Relaxed structures from a DFT study of the reaction SiMe3* → SiMe2* + Me* (further dissociation; following SiMe3(NMe2) → SiMe3* + NMe2*; the grafted Si is bonded to one Pt of the surface) on bare Pt(111)

They can include metastable forms and reference structures, such as a clean host or a free molecule. Learned potentials proposed many of the starting structures, and made any amorphous part.

A slab (C5H15NPt64Si), relaxed in r2SCAN+rVV10 with the first 32 atoms held:
86
Lattice="11.1024 0 0 -5.5512 9.615 0 0 0 25" pbc="T T F"
Pt 0 1.603 6
Pt 2.776 1.603 6
Pt 5.551 1.603 6
Pt 8.327 1.603 6
Pt -1.388 4.006 6
Pt 1.388 4.006 6
Pt 4.163 4.006 6
Pt 6.939 4.006 6
Pt -2.776 6.41 6
Pt 0 6.41 6
Pt 2.776 6.41 6
Pt 5.551 6.41 6
Pt -4.163 8.814 6
Pt -1.388 8.814 6
Pt 1.388 8.814 6
Pt 4.163 8.814 6
Pt 1.388 0.801 8.266
Pt 4.163 0.801 8.266
Pt 6.939 0.801 8.266
Pt 9.715 0.801 8.266
Pt 0 3.205 8.266
Pt 2.776 3.205 8.266
Pt 5.551 3.205 8.266
Pt 8.327 3.205 8.266
Pt -1.388 5.609 8.266
Pt 1.388 5.609 8.266
Pt 4.163 5.609 8.266
Pt 6.939 5.609 8.266
Pt -2.776 8.012 8.266
Pt 0 8.012 8.266
Pt 2.776 8.012 8.266
Pt 5.551 8.012 8.266
Pt 2.799 0.016 10.542
Pt 8.303 0 10.515
Pt 1.431 2.387 10.526
Pt 9.724 2.377 10.473
Pt 0.034 4.806 10.479
Pt 2.797 4.806 10.503
Pt 5.557 4.785 10.516
Pt 8.325 4.791 10.514
Pt -4.144 7.206 10.511
Pt 1.371 7.241 10.519
Pt 4.154 7.212 10.472
Pt 5.557 9.601 10.496
Pt 5.568 0.011 10.551
Pt 4.179 2.365 10.577
Pt 6.919 2.451 10.632
Pt -1.43 7.176 10.586
Pt -1.277 3.94 12.7
Pt 5.488 6.431 12.689
Pt 0.043 1.565 12.775
Pt 8.4 1.561 12.779
Pt 1.438 3.986 12.784
Pt 4.186 3.973 12.792
Pt 0.068 6.378 12.797
Pt 2.781 6.394 12.789
Pt -4.14 8.795 12.774
Pt -1.378 8.783 12.792
Pt 4.193 8.804 12.784
Pt -2.71 6.362 12.923
Pt 1.434 8.764 12.941
Pt 2.788 1.592 13.015
Pt 5.57 1.588 13.012
Pt 7.014 3.972 12.952
N 7.648 5.229 14.527
Si 6.314 0.317 14.815
H 5.797 6.268 14.794
H -1.636 4.17 14.88
C 2.6 1.66 15.06
H 1.733 2.269 15.315
H 2.467 0.64 15.422
H 8.403 1.577 15.444
C -2.428 4.692 15.435
C 6.621 5.836 15.385
H 3.509 2.105 15.465
H -1.272 8.589 15.453
C 7.605 1.046 15.968
H 6.199 5.07 16.044
H -1.972 5.515 15.994
H 7.068 6.637 15.982
C -0.43 9.053 15.971
H 8.212 3.985 16.131
H 8.055 0.234 16.548
H 0.133 8.266 16.484
H 4.738 0.131 16.726
H 7.119 1.732 16.67

A slab (C5H15NPt64Si), relaxed in r2SCAN+rVV10 with the first 32 atoms held:
86
Lattice="11.1024 0 0 -5.5512 9.615 0 0 0 25" pbc="T T F"
Pt 0 1.603 6
Pt 2.776 1.603 6
Pt 5.551 1.603 6
Pt 8.327 1.603 6
Pt -1.388 4.006 6
Pt 1.388 4.006 6
Pt 4.163 4.006 6
Pt 6.939 4.006 6
Pt -2.776 6.41 6
Pt 0 6.41 6
Pt 2.776 6.41 6
Pt 5.551 6.41 6
Pt -4.163 8.814 6
Pt -1.388 8.814 6
Pt 1.388 8.814 6
Pt 4.163 8.814 6
Pt 1.388 0.801 8.266
Pt 4.163 0.801 8.266
Pt 6.939 0.801 8.266
Pt 9.715 0.801 8.266
Pt 0 3.205 8.266
Pt 2.776 3.205 8.266
Pt 5.551 3.205 8.266
Pt 8.327 3.205 8.266
Pt -1.388 5.609 8.266
Pt 1.388 5.609 8.266
Pt 4.163 5.609 8.266
Pt 6.939 5.609 8.266
Pt -2.776 8.012 8.266
Pt 0 8.012 8.266
Pt 2.776 8.012 8.266
Pt 5.551 8.012 8.266
Pt 2.798 0.014 10.541
Pt 8.301 0 10.515
Pt 1.43 2.386 10.526
Pt 9.722 2.376 10.472
Pt 0.033 4.804 10.48
Pt 2.796 4.804 10.504
Pt 5.555 4.782 10.516
Pt 8.324 4.789 10.514
Pt -4.146 7.203 10.511
Pt 1.37 7.239 10.52
Pt 4.151 7.21 10.473
Pt 5.556 9.6 10.495
Pt 5.566 0.01 10.551
Pt 4.177 2.363 10.579
Pt 6.917 2.45 10.633
Pt -1.43 7.173 10.584
Pt -1.28 3.938 12.701
Pt 5.483 6.424 12.689
Pt 0.038 1.564 12.771
Pt 8.395 1.56 12.78
Pt 1.435 3.984 12.786
Pt 4.182 3.969 12.796
Pt 0.068 6.377 12.798
Pt 2.777 6.389 12.793
Pt -4.142 8.789 12.768
Pt -1.379 8.779 12.79
Pt 4.189 8.8 12.783
Pt -2.707 6.358 12.921
Pt 1.433 8.763 12.94
Pt 2.784 1.587 13.017
Pt 5.565 1.585 13.013
Pt 7.01 3.973 12.956
N 7.651 5.234 14.529
Si 6.318 0.317 14.815
H 5.811 6.293 14.792
H -1.643 4.161 14.886
C 2.565 1.616 15.06
H 1.617 2.095 15.307
H 2.575 0.588 15.419
H 8.406 1.578 15.447
C -2.426 4.698 15.438
C 6.631 5.857 15.384
H 3.397 2.184 15.478
H -1.25 8.563 15.452
C 7.601 1.057 15.969
H -1.958 5.523 15.984
H 7.087 6.66 15.974
C -0.412 9.036 15.971
H 8.211 4.005 16.146
H 6.204 5.101 16.051
H 0.164 8.253 16.476
H 8.041 0.251 16.565
H 4.75 0.105 16.731
H 7.111 1.755 16.657

A slab (C5H15NPt64Si), relaxed in r2SCAN+rVV10 with the first 32 atoms held:
86
Lattice="11.1024 0 0 -5.5512 9.615 0 0 0 25" pbc="T T F"
Pt 0 1.602 6
Pt 2.776 1.602 6
Pt 5.551 1.602 6
Pt 8.327 1.602 6
Pt -1.388 4.006 6
Pt 1.388 4.006 6
Pt 4.163 4.006 6
Pt 6.939 4.006 6
Pt -2.776 6.41 6
Pt 0 6.41 6
Pt 2.776 6.41 6
Pt 5.551 6.41 6
Pt -4.163 8.814 6
Pt -1.388 8.814 6
Pt 1.388 8.814 6
Pt 4.163 8.814 6
Pt 1.388 0.801 8.266
Pt 4.163 0.801 8.266
Pt 6.939 0.801 8.266
Pt 9.715 0.801 8.266
Pt 0 3.205 8.266
Pt 2.776 3.205 8.266
Pt 5.551 3.205 8.266
Pt 8.327 3.205 8.266
Pt -1.388 5.609 8.266
Pt 1.388 5.609 8.266
Pt 4.163 5.609 8.266
Pt 6.939 5.609 8.266
Pt -2.776 8.012 8.266
Pt 0 8.012 8.266
Pt 2.776 8.012 8.266
Pt 5.551 8.012 8.266
Pt 2.796 0.008 10.522
Pt 5.568 0.025 10.536
Pt 8.309 0.034 10.536
Pt 1.426 2.381 10.525
Pt 4.195 2.381 10.542
Pt 9.709 2.367 10.525
Pt 0.028 4.791 10.484
Pt 2.793 4.8 10.498
Pt 5.576 4.777 10.513
Pt 8.332 4.783 10.518
Pt -4.143 7.203 10.507
Pt 1.377 7.227 10.491
Pt 4.152 7.218 10.466
Pt 5.556 9.605 10.498
Pt -1.424 7.171 10.572
Pt 6.955 2.44 10.676
Pt -1.271 3.934 12.714
Pt 5.495 6.435 12.679
Pt 0.059 1.562 12.791
Pt 1.435 3.976 12.795
Pt 4.189 4.008 12.768
Pt 0.066 6.384 12.792
Pt 2.782 6.388 12.783
Pt -4.148 8.79 12.773
Pt -1.351 8.766 12.773
Pt 1.416 8.77 12.803
Pt 4.176 8.801 12.773
Pt 2.784 1.576 12.94
Pt -2.718 6.362 12.907
Pt 8.369 1.526 13.044
Pt 5.6 1.585 12.994
Pt 7.043 3.953 12.973
N 7.662 5.26 14.534
Si 4.156 1.491 14.806
H 5.78 6.243 14.787
H -1.597 4.255 14.905
C 8.485 1.361 15.085
H 8.401 0.311 15.364
H 9.445 1.764 15.411
C -2.394 4.779 15.449
C 6.637 5.884 15.38
H -1.38 8.655 15.399
H 7.655 1.93 15.509
H 4.082 3.919 15.456
H 7.067 6.74 15.91
C -1.405 9.607 15.936
C 4.114 2.959 15.977
H -1.951 5.631 15.973
H 6.264 5.149 16.101
H 8.269 4.089 16.176
H 3.245 0.021 16.558
H 5.018 0.038 16.597
H 3.23 2.885 16.617
H 5 2.931 16.621
